Relaxed surfaces of Ge5V8C4 (P-6m2)

Miller indices refer to the conventional cell with roughly a = 3.0 Å, c = 26.6 Å. A slab's termination, or an adsorbate's site, needn't be the most stable one. Unless it was free, the lattice is the bulk crystal's, which may come from another functional.

A (0001) slab with CO added as an adsorbate (13 C, 15 Ge, 1 O and 24 V atoms), relaxed in r2SCAN with the first 42 atoms held:
53
Lattice="0 5.2071 0 -4.5095 2.6036 0 0 0 38.4822" pbc="T T F"
Ge -1.503 0.868 5.752
Ge -3.006 3.471 5.752
Ge 0 3.471 5.752
V -3.006 1.736 7.927
V 0 1.736 7.927
V -1.503 4.339 7.927
C 0 0 8.966
C -1.503 2.604 8.966
C -3.006 5.207 8.966
V -1.503 0.868 10.053
V -3.006 3.471 10.053
V 0 3.471 10.053
Ge -3.006 1.736 11.992
Ge 0 1.736 11.992
Ge -1.503 4.339 11.992
V -1.503 0.868 13.924
V -3.006 3.471 13.924
V 0 3.471 13.924
C 0 0 14.99
C -1.503 2.604 14.99
C -3.006 5.207 14.99
V -3.006 1.736 16.055
V 0 1.736 16.055
V -1.503 4.339 16.055
Ge -1.503 0.868 17.991
Ge -3.006 3.471 17.991
Ge 0 3.471 17.991
V -3.006 1.736 19.927
V 0 1.736 19.927
V -1.503 4.339 19.927
C 0 0 20.993
C -1.503 2.604 20.993
C -3.006 5.207 20.993
V -1.503 0.868 22.058
V -3.006 3.471 22.058
V 0 3.471 22.058
Ge -3.006 1.736 23.99
Ge 0 1.736 23.99
Ge -1.503 4.339 23.99
V -1.503 0.868 25.929
V -3.006 3.471 25.929
V 0 3.471 25.929
C 0 0 26.998
C -1.503 2.603 27.012
C -3.006 5.207 27.012
V -3.023 1.746 28.056
V 0 1.716 28.056
V -1.486 4.349 28.057
Ge -1.6 0.924 30.115
Ge -0.001 3.358 30.115
Ge -2.908 3.527 30.115
C -4.506 2.605 31.58
O -4.499 2.602 32.741

A (0001) slab with CO added as an adsorbate (13 C, 15 Ge, 1 O and 24 V atoms), relaxed in r2SCAN with the first 42 atoms held:
53
Lattice="0 5.2071 0 -4.5095 2.6036 0 0 0 38.4822" pbc="T T F"
Ge -1.503 0.868 5.752
Ge -3.006 3.471 5.752
Ge 0 3.471 5.752
V -3.006 1.736 7.927
V 0 1.736 7.927
V -1.503 4.339 7.927
C 0 0 8.966
C -1.503 2.604 8.966
C -3.006 5.207 8.966
V -1.503 0.868 10.053
V -3.006 3.471 10.053
V 0 3.471 10.053
Ge -3.006 1.736 11.992
Ge 0 1.736 11.992
Ge -1.503 4.339 11.992
V -1.503 0.868 13.924
V -3.006 3.471 13.924
V 0 3.471 13.924
C 0 0 14.99
C -1.503 2.604 14.99
C -3.006 5.207 14.99
V -3.006 1.736 16.055
V 0 1.736 16.055
V -1.503 4.339 16.055
Ge -1.503 0.868 17.991
Ge -3.006 3.471 17.991
Ge 0 3.471 17.991
V -3.006 1.736 19.927
V 0 1.736 19.927
V -1.503 4.339 19.927
C 0 0 20.993
C -1.503 2.604 20.993
C -3.006 5.207 20.993
V -1.503 0.868 22.058
V -3.006 3.471 22.058
V 0 3.471 22.058
Ge -3.006 1.736 23.99
Ge 0 1.736 23.99
Ge -1.503 4.339 23.99
V -1.503 0.868 25.929
V -3.006 3.471 25.929
V 0 3.471 25.929
C -4.508 2.604 27.009
C -1.505 2.604 27.009
C -3.006 5.205 27.009
V -0.003 1.738 28.059
V -1.5 4.341 28.059
V -3.006 6.939 28.059
Ge -3.006 3.471 29.875
Ge -1.503 0.868 30.208
Ge 0 3.471 30.208
C -3.006 3.471 31.816
O -3.006 3.471 32.953

A (0001) slab (12 C, 15 Ge and 24 V atoms), relaxed in HSE06+D4 with the first 42 atoms held:
51
Lattice="0 5.2071 0 -4.5095 2.6036 0 0 0 38.4822" pbc="T T F"
Ge -1.503 0.868 5.752
Ge -3.006 3.471 5.752
Ge 0 3.471 5.752
V -3.006 1.736 7.927
V 0 1.736 7.927
V -1.503 4.339 7.927
C 0 0 8.966
C -1.503 2.604 8.966
C -3.006 5.207 8.966
V -1.503 0.868 10.053
V -3.006 3.471 10.053
V 0 3.471 10.053
Ge -3.006 1.736 11.992
Ge 0 1.736 11.992
Ge -1.503 4.339 11.992
V -1.503 0.868 13.924
V -3.006 3.471 13.924
V 0 3.471 13.924
C 0 0 14.99
C -1.503 2.604 14.99
C -3.006 5.207 14.99
V -3.006 1.736 16.055
V 0 1.736 16.055
V -1.503 4.339 16.055
Ge -1.503 0.868 17.991
Ge -3.006 3.471 17.991
Ge 0 3.471 17.991
V -3.006 1.736 19.927
V 0 1.736 19.927
V -1.503 4.339 19.927
C 0 0 20.993
C -1.503 2.604 20.993
C -3.006 5.207 20.993
V -1.503 0.868 22.058
V -3.006 3.471 22.058
V 0 3.471 22.058
Ge -3.006 1.736 23.99
Ge 0 1.736 23.99
Ge -1.503 4.339 23.99
V -1.503 0.868 25.929
V -3.006 3.471 25.929
V 0 3.471 25.929
C 0 0 26.975
C -1.503 2.604 26.975
C -3.006 5.207 26.975
V -3.006 1.736 27.962
V 0 1.736 27.962
V -1.503 4.339 27.962
Ge -1.503 0.868 30.129
Ge -3.006 3.471 30.129
Ge 0 3.471 30.129

A (0001) slab with CO added as an adsorbate (13 C, 15 Ge, 1 O and 24 V atoms), relaxed in HSE06+D4 with the first 42 atoms held:
53
Lattice="0 5.2071 0 -4.5095 2.6036 0 0 0 38.4822" pbc="T T F"
Ge -1.503 0.868 5.752
Ge -3.006 3.471 5.752
Ge 0 3.471 5.752
V -3.006 1.736 7.927
V 0 1.736 7.927
V -1.503 4.339 7.927
C 0 0 8.966
C -1.503 2.604 8.966
C -3.006 5.207 8.966
V -1.503 0.868 10.053
V -3.006 3.471 10.053
V 0 3.471 10.053
Ge -3.006 1.736 11.992
Ge 0 1.736 11.992
Ge -1.503 4.339 11.992
V -1.503 0.868 13.924
V -3.006 3.471 13.924
V 0 3.471 13.924
C 0 0 14.99
C -1.503 2.604 14.99
C -3.006 5.207 14.99
V -3.006 1.736 16.055
V 0 1.736 16.055
V -1.503 4.339 16.055
Ge -1.503 0.868 17.991
Ge -3.006 3.471 17.991
Ge 0 3.471 17.991
V -3.006 1.736 19.927
V 0 1.736 19.927
V -1.503 4.339 19.927
C 0 0 20.993
C -1.503 2.604 20.993
C -3.006 5.207 20.993
V -1.503 0.868 22.058
V -3.006 3.471 22.058
V 0 3.471 22.058
Ge -3.006 1.736 23.99
Ge 0 1.736 23.99
Ge -1.503 4.339 23.99
V -1.503 0.868 25.929
V -3.006 3.471 25.929
V 0 3.471 25.929
C 0 0 26.953
C -1.503 2.604 26.972
C -3.006 5.207 26.972
V -3.023 1.746 27.97
V 0 1.716 27.97
V -1.486 4.349 27.97
Ge -1.626 0.939 30.006
Ge 0 3.329 30.006
Ge -2.883 3.542 30.006
C 0 0 31.517
O 0 0 32.666
